Relaxed surfaces of Ti2InN (P63/mmc)

Miller indices refer to the conventional cell with roughly a = 3.1 Å, c = 14.0 Å. A slab's termination, or an adsorbate's site, needn't be the most stable one. Unless it was free, the lattice is the bulk crystal's, which may come from another functional.

A (0001) slab with OH added as an adsorbate (HIn6N6OTi12), relaxed in r2SCAN with the first 15 atoms held:
26
Lattice="0 5.3132 0 -4.6013 2.6566 0 0 0 26.3457" pbc="T T F"
In -3.068 1.771 6.045
In 0 1.771 6.045
In -1.534 4.428 6.045
Ti -1.534 0.886 8.482
Ti -3.068 3.542 8.482
Ti 0 3.542 8.482
N 0 0 9.609
N -1.534 2.657 9.609
N -3.068 5.313 9.609
Ti -3.068 1.771 10.728
Ti 0 1.771 10.728
Ti -1.534 4.428 10.728
In -1.534 0.886 13.118
In -3.068 3.542 13.118
In 0 3.542 13.118
Ti -3.067 1.77 15.498
Ti -4.601 4.427 15.52
Ti -1.533 4.427 15.52
N -4.588 2.648 16.624
N -1.546 2.648 16.624
N -3.067 5.327 16.624
Ti -1.543 0.89 17.725
Ti -3.067 3.53 17.725
Ti -4.591 6.204 17.725
O -3.067 1.77 18.931
H -3.066 1.77 19.891

A (0001) slab with OH added as an adsorbate (HIn6N6OTi12), relaxed in r2SCAN with the first 15 atoms held:
26
Lattice="0 5.3132 0 -4.6013 2.6566 0 0 0 26.3457" pbc="T T F"
In -3.068 1.771 6.045
In 0 1.771 6.045
In -1.534 4.428 6.045
Ti -1.534 0.886 8.482
Ti -3.068 3.542 8.482
Ti 0 3.542 8.482
N 0 0 9.609
N -1.534 2.657 9.609
N -3.068 5.313 9.609
Ti -3.068 1.771 10.728
Ti 0 1.771 10.728
Ti -1.534 4.428 10.728
In -1.534 0.886 13.118
In -3.068 3.542 13.118
In 0 3.542 13.118
Ti -3.068 1.799 15.519
Ti -0.024 1.757 15.519
Ti -1.51 4.413 15.519
N -3.068 5.313 16.519
N 0 0 16.637
N -1.534 2.656 16.637
Ti -3.068 3.605 17.731
Ti -4.546 6.167 17.731
Ti -1.589 6.167 17.731
O -3.068 5.312 19.003
H -3.068 5.311 19.964
